Relaxed point defects in Ba2NiUO6 (Fm-3m)

Each is one defect in a periodic cell, named by the atoms that it adds and removes. Nearby atoms may have rearranged, and its site needn't be the most stable one. Unless it was free, the lattice is the bulk crystal's, which may come from another functional.

One interstitial H atom (Ba16HNi8O48U8, net moment 17 μB), relaxed in r2SCAN+U with the lattice free:
81
Lattice="-8.3542 -0.0301 8.368 -8.3241 8.3612 0 -8.3542 -0.03 -8.368" pbc="T T T"
Ba -10.452 2.057 -6.27
Ba -14.599 6.231 -6.281
O -12.531 4.119 -6.249
O -16.698 8.32 -6.237
O -10.455 -0.034 -4.166
O -8.353 2.038 -4.154
O -12.553 2.062 -4.155
O -14.61 4.146 -4.166
O -10.44 4.131 -4.195
U -12.522 4.15 -4.173
Ni -8.353 4.155 -4.18
O -16.719 6.222 -4.16
O -12.508 6.232 -4.195
U -16.707 8.303 -4.153
O -14.625 8.307 -4.151
Ni -12.517 8.337 -4.193
Ba -14.683 1.968 -2.223
O -4.183 -0.001 -2.082
Ba -10.453 2.038 -2.089
Ba -6.272 2.078 -2.086
O -16.687 4.095 -2.074
O -12.485 4.215 -2.096
O -8.347 4.167 -2.083
Ba -18.806 6.207 -2.063
Ba -14.604 6.236 -2.088
Ba -10.417 6.267 -2.109
O -20.895 8.315 -2.109
O -16.702 8.309 -2.08
O -14.668 -0.019 0.003
O -10.456 -0.024 0.002
O -6.269 0.026 0.003
U -4.186 0.011 0.002
O -16.757 2.027 0.002
O -8.397 2.083 0.002
O -4.146 2.086 0.003
O -12.601 2.217 0.003
H -13.486 2.655 0.003
O -14.552 3.987 0.003
O -18.761 4.137 0.002
U -16.677 4.091 0.003
O -6.271 4.116 0.003
O -10.417 4.233 0.002
U -8.343 4.168 0.002
Ni -4.167 4.166 0.002
Ni -12.433 4.324 0.003
O -20.899 6.131 0.002
O -16.619 6.174 0.003
O -12.555 6.299 0.002
O -8.303 6.25 0.003
U -20.895 8.251 0.003
Ni -16.704 8.328 0.003
O -10.43 8.325 0.002
Ni -8.332 8.35 0.002
O -4.182 -0.002 2.087
Ba -10.453 2.039 2.094
Ba -6.272 2.078 2.091
O -16.687 4.095 2.079
O -12.485 4.217 2.101
O -8.347 4.167 2.088
Ba -18.806 6.207 2.069
Ba -14.603 6.236 2.093
Ba -10.417 6.267 2.114
O -20.895 8.313 2.114
O -16.702 8.309 2.085
Ba -14.684 1.968 2.228
O -10.455 -0.034 4.171
O -8.353 2.038 4.159
O -12.553 2.062 4.158
O -14.61 4.146 4.171
O -10.44 4.131 4.2
U -12.522 4.15 4.178
Ni -8.353 4.155 4.185
O -16.719 6.222 4.165
O -12.508 6.232 4.202
U -16.707 8.303 4.158
O -14.625 8.307 4.156
Ni -12.517 8.337 4.198
O -16.698 8.32 6.242
Ba -10.452 2.057 6.275
O -12.531 4.117 6.254
Ba -14.599 6.231 6.286
